Relaxed structures: P42/mbc PdSe(110) on P42/mnm SnO2(110)

1 cell of PdSe(110) on 5 of SnO2(110), with [001] along [1-10]; the film is strained by −2.7% and −4.3% in the plane and +4.8% along its normal. The learned potential PET-MAD placed the film on the substrate, for up to three pairs of terminations. DFT then relaxed up to 6 Å on each side of the interface, with the rest of the substrate held and the rest of the film rigid, and the same atoms of each slab alone.

The interface (120 O, 72 Pd, 72 Se and 60 Sn atoms), relaxed in r2SCAN+rVV10:
324
Lattice="0 6.7203 0 -16.0241 0 0 0 0 61.44" pbc="T T F"
O -12.82 0 6.731
O -9.616 0 6.731
O -6.411 0 6.731
O -3.206 0 6.731
O -0.001 0 6.731
O -14.422 2.111 7.905
O -11.217 2.111 7.905
O -8.012 2.111 7.905
O -4.807 2.111 7.905
O -1.602 2.111 7.905
O -14.422 4.6 7.902
O -11.218 4.6 7.902
O -8.013 4.6 7.902
O -4.808 4.6 7.902
O -1.603 4.6 7.902
Sn -14.422 6.716 7.897
Sn -11.217 6.716 7.897
Sn -8.012 6.716 7.897
Sn -4.808 6.716 7.897
Sn -1.603 6.716 7.897
Sn -12.82 3.356 8.167
Sn -9.616 3.356 8.167
Sn -6.411 3.356 8.167
Sn -3.206 3.356 8.167
Sn -0.001 3.356 8.167
O -12.818 6.716 9.344
O -9.613 6.716 9.344
O -6.408 6.716 9.344
O -3.203 6.716 9.344
O 0.001 6.716 9.344
O -12.82 3.359 10.16
O -9.615 3.359 10.16
O -6.41 3.359 10.16
O -3.205 3.359 10.16
O -0.001 3.359 10.16
O -14.422 1.313 11.438
O -11.217 1.313 11.438
O -8.012 1.313 11.438
O -4.807 1.313 11.438
O -1.602 1.313 11.438
O -14.422 5.403 11.439
O -11.217 5.403 11.439
O -8.012 5.403 11.439
O -4.807 5.403 11.439
O -1.603 5.403 11.439
Sn -12.819 6.718 11.391
Sn -9.615 6.718 11.391
Sn -6.41 6.718 11.391
Sn -3.205 6.718 11.391
Sn 0 6.718 11.391
Sn -14.422 3.358 11.48
Sn -11.217 3.358 11.48
Sn -8.012 3.358 11.48
Sn -4.808 3.358 11.48
Sn -1.603 3.358 11.48
O -12.819 3.36 12.737
O -9.614 3.36 12.737
O -6.41 3.36 12.737
O -3.205 3.36 12.737
O 0 3.36 12.737
O -12.819 0 13.485
O -9.614 0 13.485
O -6.41 0 13.485
O -3.205 0 13.485
O 0 0 13.485
Sn -14.422 0 14.791
Sn -11.217 0 14.791
Sn -8.012 0 14.791
Sn -4.807 0 14.791
Sn -1.602 0 14.791
O -14.422 2.054 14.791
O -11.217 2.054 14.791
O -8.012 2.054 14.791
O -4.807 2.054 14.791
O -1.602 2.054 14.791
Sn -12.819 3.36 14.791
Sn -9.614 3.36 14.791
Sn -6.41 3.36 14.791
Sn -3.205 3.36 14.791
Sn 0 3.36 14.791
O -14.422 4.666 14.791
O -11.217 4.666 14.791
O -8.012 4.666 14.791
O -4.807 4.666 14.791
O -1.602 4.666 14.791
O -12.819 0 16.097
O -9.614 0 16.097
O -6.41 0 16.097
O -3.205 0 16.097
O 0 0 16.097
O -12.819 3.36 16.845
O -9.614 3.36 16.845
O -6.41 3.36 16.845
O -3.205 3.36 16.845
O 0 3.36 16.845
Sn -12.819 0 18.151
Sn -9.614 0 18.151
Sn -6.41 0 18.151
Sn -3.205 0 18.151
Sn 0 0 18.151
O -14.422 1.306 18.151
O -11.217 1.306 18.151
O -8.012 1.306 18.151
O -4.807 1.306 18.151
O -1.602 1.306 18.151
Sn -14.422 3.36 18.151
Sn -11.217 3.36 18.151
Sn -8.012 3.36 18.151
Sn -4.807 3.36 18.151
Sn -1.602 3.36 18.151
O -14.422 5.414 18.151
O -11.217 5.414 18.151
O -8.012 5.414 18.151
O -4.807 5.414 18.151
O -1.602 5.414 18.151
O -12.819 3.36 19.457
O -9.614 3.36 19.457
O -6.41 3.36 19.457
O -3.205 3.36 19.457
O 0 3.36 19.457
O -12.819 0 20.205
O -9.614 0 20.205
O -6.41 0 20.205
O -3.205 0 20.205
O 0 0 20.205
Sn -14.425 0 21.45
Sn -4.817 0.001 21.496
Sn -1.6 0 21.45
O -14.437 2.043 21.487
O -11.228 2.048 21.519
O -1.589 2.043 21.489
O -4.8 2.052 21.523
Sn -12.843 3.355 21.52
Sn -9.631 3.354 21.516
Sn -6.399 3.359 21.508
Sn -3.182 3.361 21.51
O -14.432 4.677 21.503
O -11.229 4.666 21.531
O -4.802 4.668 21.528
O -1.588 4.677 21.492
Sn -11.209 6.717 21.491
Sn -8.012 6.718 21.529
O -8.013 2.056 21.555
Sn 0 3.36 21.56
O -8.016 4.66 21.558
O -12.848 0.017 22.775
O -9.628 0.008 22.846
O 0 0.004 22.785
O -3.178 6.716 22.776
O -6.403 0.002 22.85
O -3.103 3.36 23.541
O -12.923 3.322 23.561
O -9.68 3.323 23.593
O -6.354 3.349 23.584
O -16.021 3.351 23.628
Sn -0.003 0 24.767
Sn -8.008 3.338 24.79
Sn -4.676 3.356 24.848
Sn -12.845 6.711 24.757
Sn -3.189 6.719 24.76
O -4.76 1.281 24.892
Sn -11.355 3.342 24.884
O -11.284 5.412 24.853
O -8.014 5.384 24.882
O -4.759 5.431 24.912
Sn -9.64 6.679 24.903
Sn -6.402 6.707 24.916
O -11.266 1.266 24.967
O -8.031 1.293 24.959
O -1.592 1.253 25.046
O -14.44 5.46 25.036
O -1.59 5.466 25.04
O -14.436 1.246 25.066
Sn -14.457 3.354 25.089
Sn -1.562 3.36 25.073
O -9.636 3.39 26.124
O -6.359 3.344 26.154
O -12.811 3.374 26.225
O -3.211 3.371 26.182
O -0.002 3.356 26.297
Se -9.887 6.536 27.637
Se -6.282 6.708 27.598
Se -5.704 2.989 27.867
Se -9.453 3.326 27.967
Pd -11.08 4.86 29.014
Pd -5.298 5.013 28.986
Pd -10.649 1.601 29.107
Pd -8.28 5.146 29.12
Pd -7.258 1.696 29.167
Pd -2.714 1.706 30.411
Se -4.411 6.658 30.627
Pd -0.371 0.394 30.69
Pd -0.401 3.074 30.683
Se -4.385 3.477 30.678
Se -11.509 6.693 30.707
Se -11.43 3.183 30.757
Se -7.859 3.43 30.821
Se -7.915 0.058 30.875
Pd -2.749 5.076 31.445
Pd -13.154 1.621 31.583
Se -14.487 3.413 32.385
Se -14.514 6.585 32.377
Pd -6.083 0.009 32.482
Pd -9.713 3.367 32.488
Pd -6.078 3.386 32.494
Pd -9.748 6.684 32.489
Se -1.531 0.001 32.654
Se -1.547 3.402 32.669
Pd -12.925 5.02 33.288
Pd -2.991 1.682 33.366
Se -7.925 3.348 34.135
Se -7.923 6.707 34.15
Se -4.499 0.129 34.317
Se -4.511 3.201 34.327
Se -11.345 3.501 34.326
Se -11.35 6.574 34.319
Pd -15.938 3.357 34.416
Pd -15.939 6.708 34.408
Pd -12.604 1.67 35.288
Pd -3.251 5.033 35.292
Pd -8.627 1.68 35.737
Pd -7.226 5.014 35.743
Pd -5.339 1.659 36.049
Pd -10.515 5.04 36.052
Se -14.246 0.124 36.198
Se -14.259 3.197 36.205
Se -1.594 3.506 36.207
Se -1.604 6.577 36.202
Se -9.607 0.146 37.399
Se -9.615 3.219 37.405
Se -6.235 3.484 37.409
Se -6.247 6.555 37.401
Pd -2.5 1.681 37.556
Pd -13.351 5.02 37.558
Pd -15.239 1.657 37.866
Pd -0.613 5.04 37.871
Pd -11.26 1.672 38.317
Pd -4.591 5.029 38.319
Pd -7.927 3.355 39.199
Pd -7.928 6.708 39.19
Se -3.33 0.142 39.28
Se -3.335 3.216 39.288
Se -12.514 3.489 39.288
Se -12.523 6.564 39.278
Se -15.935 3.351 39.458
Se -15.938 6.711 39.471
Pd -4.909 1.67 40.326
Pd -10.945 5.034 40.33
Se -9.45 0 41.113
Pd -1.714 0.013 41.12
Pd -14.138 3.329 41.114
Se -6.402 3.339 41.122
Se -9.451 3.364 41.123
Pd -1.713 3.377 41.115
Pd -14.139 6.693 41.12
Se -6.401 6.701 41.111
Pd -10.94 1.674 41.907
Pd -4.912 5.03 41.91
Se -15.937 3.348 42.763
Se -15.935 6.707 42.778
Se -12.511 0.129 42.946
Se -3.338 6.574 42.947
Se -12.523 3.201 42.955
Pd -7.926 3.357 43.045
Se -3.333 3.501 42.954
Pd -7.927 6.708 43.037
Pd -4.592 1.67 43.916
Pd -11.262 5.033 43.92
Pd -0.615 1.68 44.366
Pd -15.238 5.014 44.371
Pd -13.351 1.659 44.678
Pd -2.503 5.04 44.68
Se -6.234 0.124 44.826
Se -6.247 3.197 44.833
Se -9.606 3.506 44.836
Se -9.616 6.577 44.83
Se -1.595 0.146 46.028
Se -1.603 3.219 46.033
Se -14.247 3.484 46.037
Se -14.259 6.555 46.029
Pd -10.512 1.681 46.185
Pd -5.339 5.02 46.186
Pd -7.227 1.657 46.494
Pd -8.625 5.04 46.499
Pd -3.248 1.672 46.946
Pd -12.603 5.029 46.948
Pd -15.939 3.355 47.828
Pd -15.94 6.708 47.819
Se -11.342 0.142 47.908
Se -11.347 3.216 47.916
Se -4.502 3.489 47.916
Se -4.511 6.564 47.906
Se -7.923 3.351 48.087
Se -7.926 6.711 48.1
Pd -13.087 1.676 48.619
Pd -2.944 5.034 48.832
Se -1.572 0.052 49.646
Pd -6.084 0.063 49.744
Pd -6.082 3.29 49.744
Se -1.56 3.313 49.661
Pd -9.755 3.381 49.741
Pd -9.758 6.691 49.742
Se -14.379 3.337 49.939
Se -14.371 6.718 49.91
Pd -2.974 1.685 50.723
Pd -12.848 5.032 50.713
Pd -13.029 1.665 51.326
Se -7.916 3.354 51.309
Se -7.919 6.719 51.311
Pd -0.208 3.728 51.509
Pd -0.202 6.418 51.495
Pd -2.693 5.066 51.614
Se -4.524 0.112 51.728
Se -4.515 3.269 51.73
Se -11.296 3.444 51.704
Se -11.292 6.615 51.704
Pd -8.624 1.68 52.912
Pd -7.213 5.037 52.91
Pd -5.758 1.689 53.334
Pd -10.085 5.032 53.34
Se -9.141 0.087 54.723
Se -9.136 3.262 54.728
Se -6.702 3.457 54.729
Se -6.705 6.627 54.716

The strained slab of P42/mbc PdSe(110) alone (72 Pd and 72 Se atoms), relaxed in r2SCAN+rVV10:
144
Lattice="0 6.7203 0 -16.0241 0 0 0 0 40.96" pbc="T T F"
Se -10.404 3.348 6.781
Se -10.401 6.575 6.783
Se -6.797 3.263 7.07
Pd -8.552 4.959 7.075
Se -6.796 6.653 7.07
Pd -11.103 4.962 8.44
Pd -5.694 4.957 8.405
Pd -10.463 1.603 8.485
Pd -7.679 1.597 8.648
Pd -2.833 1.599 9.925
Se -4.553 3.378 9.991
Se -4.558 6.54 9.991
Se -11.409 0.016 10.147
Se -11.417 3.188 10.146
Pd -0.424 0.263 10.178
Pd -0.442 2.954 10.189
Se -7.979 3.406 10.318
Se -7.979 6.512 10.322
Pd -2.902 4.961 10.816
Pd -13.115 1.599 10.995
Se -14.542 3.319 11.819
Se -14.538 6.596 11.815
Pd -6.172 0.016 11.919
Pd -6.17 3.17 11.915
Pd -9.781 3.313 11.943
Pd -9.777 6.609 11.947
Se -1.641 3.356 12.117
Se -1.633 6.577 12.097
Pd -13.01 4.958 12.71
Pd -3.033 1.599 12.809
Se -7.99 3.274 13.577
Se -7.988 6.632 13.592
Se -4.564 0.055 13.759
Se -4.575 3.126 13.769
Se -11.409 3.426 13.768
Se -11.415 6.5 13.761
Pd -16.003 3.283 13.858
Pd -16.004 6.633 13.851
Pd -12.669 1.595 14.73
Pd -3.315 4.958 14.734
Pd -8.692 1.605 15.18
Pd -7.29 4.939 15.185
Pd -5.403 1.584 15.492
Pd -10.58 4.966 15.494
Se -14.31 0.049 15.64
Se -14.324 3.122 15.647
Se -1.659 3.432 15.65
Se -1.669 6.502 15.644
Se -9.672 0.072 16.841
Se -9.679 3.144 16.847
Se -6.311 6.48 16.843
Se -6.3 3.41 16.851
Pd -2.565 1.607 16.999
Pd -13.416 4.945 17
Pd -15.304 1.583 17.308
Pd -0.678 4.965 17.314
Pd -11.325 1.598 17.76
Pd -4.655 4.955 17.762
Pd -7.992 3.28 18.642
Pd -7.993 6.633 18.633
Se -3.395 0.067 18.722
Se -3.4 3.141 18.73
Se -12.579 3.415 18.73
Se -12.588 6.489 18.72
Se -16 3.276 18.901
Se -16.002 6.637 18.914
Pd -4.974 1.595 19.768
Pd -11.01 4.96 19.772
Pd -14.203 3.254 20.556
Se -9.515 3.29 20.565
Se -6.467 3.264 20.564
Pd -1.777 3.303 20.558
Pd -14.204 6.618 20.562
Se -9.515 6.646 20.556
Se -6.466 6.626 20.553
Pd -1.779 6.658 20.562
Pd -11.005 1.599 21.35
Pd -4.977 4.955 21.353
Se -16.002 3.274 22.206
Se -16 6.632 22.22
Se -12.576 0.055 22.388
Se -12.587 3.126 22.397
Se -3.397 3.426 22.397
Se -3.403 6.5 22.39
Pd -7.991 3.283 22.487
Pd -7.992 6.633 22.479
Pd -4.657 1.595 23.359
Pd -11.327 4.958 23.363
Pd -0.68 1.605 23.808
Pd -15.302 4.939 23.813
Pd -13.415 1.584 24.12
Pd -2.568 4.966 24.123
Se -6.298 0.049 24.268
Se -6.312 3.122 24.276
Se -9.671 3.432 24.278
Se -9.681 6.502 24.273
Se -1.659 0.072 25.47
Se -1.667 3.144 25.475
Se -14.312 3.41 25.48
Se -14.323 6.48 25.471
Pd -10.577 1.607 25.627
Pd -5.404 4.945 25.628
Pd -7.292 1.583 25.936
Pd -8.69 4.965 25.942
Pd -3.312 1.598 26.388
Pd -12.668 4.955 26.39
Pd -16.004 3.28 27.27
Se -4.576 6.489 27.349
Pd -16.005 6.633 27.261
Se -11.407 0.067 27.351
Se -11.412 3.141 27.359
Se -4.567 3.415 27.359
Se -7.988 3.276 27.529
Se -7.99 6.637 27.542
Pd -13.152 1.601 28.062
Pd -3.009 4.959 28.274
Se -1.624 3.239 29.103
Se -1.636 6.698 29.089
Pd -6.147 3.215 29.187
Pd -9.82 3.307 29.183
Pd -9.823 6.616 29.185
Pd -6.148 6.709 29.186
Se -14.444 3.263 29.381
Se -14.436 6.644 29.352
Pd -3.038 1.611 30.165
Pd -12.913 4.957 30.156
Pd -13.094 1.59 30.768
Se -7.98 3.28 30.752
Se -7.984 6.645 30.753
Pd -0.267 6.344 30.937
Pd -0.273 3.653 30.951
Se -11.361 3.369 31.146
Pd -2.757 4.991 31.056
Se -11.357 6.54 31.146
Se -4.589 0.037 31.171
Se -4.579 3.195 31.172
Pd -8.688 1.605 32.355
Pd -7.278 4.962 32.352
Pd -5.822 1.614 32.776
Pd -10.15 4.957 32.783
Se -9.205 0.012 34.165
Se -9.201 3.188 34.17
Se -6.767 3.383 34.171
Se -6.769 6.553 34.158
